Relaxed structures: P63/mmc Sr(0001) on P63/m Ti3Se4(10-10)

9 cells of Sr(0001) on 4 of Ti3Se4(10-10), with [1-100] along [0001]; the film is strained by +2.5% and −3.6% in the plane and +0.1% along its normal. The learned potential PET-MAD placed the film on the substrate, for up to three pairs of terminations. DFT then relaxed up to 6 Å on each side of the interface, with the rest of the substrate held and the rest of the film rigid, and the same atoms of each slab alone.

The interface (Se64Sr36Ti48), relaxed in r2SCAN+rVV10:
148
Lattice="-7.136 0 0 -3.568 -19.7145 0 0 0 40.96" pbc="T T F"
Ti -8.022 -14.259 6.527
Ti -4.454 -14.259 6.527
Ti -4.454 -4.402 6.527
Ti -0.886 -4.402 6.527
Se -8.029 -16.608 6.785
Se -4.461 -16.608 6.785
Se -8.029 -6.75 6.785
Se -4.461 -6.75 6.785
Se -6.24 -12.98 7.638
Se -2.672 -12.98 7.638
Se -6.24 -3.123 7.638
Se -2.672 -3.123 7.638
Ti -9.81 -15.532 8.338
Ti -6.242 -15.532 8.338
Ti -6.242 -5.675 8.338
Ti -2.674 -5.675 8.338
Se -9.814 -17.723 9.818
Se -6.246 -17.723 9.818
Se -6.246 -7.865 9.818
Se -2.678 -7.865 9.818
Se -8.029 -14.754 10.104
Se -4.461 -14.754 10.104
Se -4.461 -4.896 10.104
Se -0.893 -4.896 10.104
Se -8.028 -11.069 10.249
Se -4.46 -11.069 10.249
Se -4.46 -1.212 10.249
Se -0.892 -1.212 10.249
Ti -6.242 -12.868 10.332
Ti -2.674 -12.868 10.332
Ti -6.242 -3.011 10.332
Ti -2.674 -3.011 10.332
Ti -8.028 -18.564 11.405
Ti -4.46 -18.564 11.405
Ti -8.028 -8.706 11.405
Ti -4.46 -8.706 11.405
Ti -9.812 -15.903 11.607
Ti -6.244 -15.903 11.607
Ti -6.244 -6.045 11.607
Ti -2.676 -6.045 11.607
Ti -8.028 -11.73 12.726
Ti -4.46 -11.73 12.726
Ti -4.46 -1.873 12.726
Ti -0.892 -1.873 12.726
Se -6.244 -13.54 12.785
Se -2.676 -13.54 12.785
Se -6.244 -3.682 12.785
Se -2.676 -3.682 12.785
Se -6.244 -9.857 12.935
Se -2.676 -9.857 12.935
Se -6.244 0 12.935
Se -2.676 0 12.935
Se -8.028 -16.757 13.204
Se -4.46 -16.757 13.204
Se -8.028 -6.899 13.204
Se -4.46 -6.899 13.204
Ti -8.028 -18.959 14.661
Ti -4.46 -18.959 14.661
Ti -8.028 -9.101 14.661
Ti -4.46 -9.101 14.661
Se -8.028 -11.569 15.362
Se -4.46 -11.569 15.362
Se -4.46 -1.712 15.362
Se -0.892 -1.712 15.362
Se -9.812 -18.003 16.199
Se -6.244 -18.003 16.199
Se -6.244 -8.146 16.199
Se -2.676 -8.146 16.199
Ti -6.244 -10.613 16.9
Ti -2.676 -10.613 16.9
Ti -6.244 -0.756 16.9
Ti -2.676 -0.756 16.9
Se -6.253 -12.803 18.414
Se -2.663 -12.802 18.411
Se -6.227 -2.927 18.433
Se -2.685 -2.927 18.434
Se -4.457 -15.837 18.455
Se -4.458 -19.673 18.595
Se -8.024 -19.616 18.611
Se -8.025 -15.928 18.619
Se -4.459 -9.837 18.617
Se -8.027 -9.743 18.58
Se -8.025 -6.059 18.566
Se -4.458 -5.997 18.551
Ti -9.875 -17.769 18.795
Ti -6.173 -17.769 18.801
Ti -6.173 -7.914 18.812
Ti -2.743 -7.913 18.814
Ti -8.03 -13.649 20.004
Ti -4.455 -13.591 20.01
Ti -0.887 -3.821 19.999
Ti -6.359 -10.881 20.088
Ti -2.56 -10.88 20.088
Ti -4.456 -3.704 20.05
Ti -6.227 -0.997 20.107
Ti -2.683 -0.997 20.11
Ti -4.458 -16.477 20.778
Ti -8.026 -6.656 20.92
Ti -4.455 -6.656 20.889
Ti -8.035 -16.497 20.989
Se -9.864 -18.3 21.332
Se -6.197 -18.297 21.347
Se -6.257 -8.483 21.346
Se -2.655 -8.484 21.347
Se -4.461 -11.592 21.615
Se -6.172 -14.812 21.695
Se -2.746 -14.805 21.7
Se -6.228 -4.956 21.678
Se -2.685 -4.955 21.68
Se -0.882 -1.945 21.664
Se -8.029 -11.928 21.791
Se -4.453 -1.835 21.789
Sr -8.07 -19.121 23.652
Sr -8.011 -9.75 23.674
Sr -4.444 -8.235 23.944
Sr -4.536 -16.863 23.973
Sr -8.013 -14.313 24.045
Sr -4.463 -3.807 24.016
Sr -4.43 -12.754 24.23
Sr -8.027 -5.548 24.194
Sr -0.977 -1.331 24.5
Sr -8.953 -16.773 27.348
Sr -8.924 -12.312 27.53
Sr -5.405 -10.212 27.503
Sr -1.823 -8.001 27.5
Sr -5.364 -5.837 27.537
Sr -5.29 -1.424 27.505
Sr -5.369 -14.605 27.642
Sr -5.385 -18.866 27.652
Sr -1.787 -3.623 27.702
Sr -8.162 -18.941 31.076
Sr -4.594 -16.75 31.076
Sr -8.162 -14.56 31.076
Sr -4.594 -12.37 31.076
Sr -8.162 -10.179 31.076
Sr -4.594 -7.989 31.076
Sr -8.162 -5.798 31.076
Sr -4.594 -3.607 31.076
Sr -1.026 -1.417 31.076
Sr -5.609 -18.936 34.505
Sr -9.177 -16.746 34.505
Sr -5.609 -14.555 34.505
Sr -9.177 -12.365 34.505
Sr -5.609 -10.175 34.505
Sr -2.041 -7.984 34.505
Sr -5.609 -5.793 34.505
Sr -2.041 -3.603 34.505
Sr -5.609 -1.413 34.505

The strained slab of P63/mmc Sr(0001) alone (Sr36), relaxed in r2SCAN+rVV10:
36
Lattice="-7.136 0 0 -3.568 -19.7145 0 0 0 24" pbc="T T F"
Sr -7.969 -18.903 6.815
Sr -4.404 -16.706 6.817
Sr -7.972 -14.524 6.802
Sr -4.398 -12.329 6.827
Sr -7.97 -10.143 6.806
Sr -4.407 -7.951 6.82
Sr -7.976 -5.762 6.818
Sr -4.406 -3.569 6.812
Sr -0.838 -1.384 6.822
Sr -8.966 -16.718 10.248
Sr -8.964 -12.339 10.245
Sr -5.395 -5.761 10.249
Sr -5.39 -1.383 10.249
Sr -5.394 -18.907 10.251
Sr -5.399 -14.527 10.255
Sr -5.398 -10.146 10.254
Sr -1.827 -7.958 10.252
Sr -1.826 -3.573 10.251
Sr -8.119 -18.91 13.769
Sr -4.551 -16.72 13.769
Sr -8.119 -14.529 13.769
Sr -4.551 -12.339 13.769
Sr -8.119 -10.148 13.769
Sr -4.551 -7.958 13.769
Sr -8.119 -5.767 13.769
Sr -4.551 -3.577 13.769
Sr -0.983 -1.386 13.769
Sr -5.566 -18.906 17.198
Sr -9.134 -16.715 17.198
Sr -5.566 -14.525 17.198
Sr -9.134 -12.334 17.198
Sr -5.566 -10.144 17.198
Sr -1.998 -7.953 17.198
Sr -5.566 -5.763 17.198
Sr -1.998 -3.572 17.198
Sr -5.566 -1.382 17.198
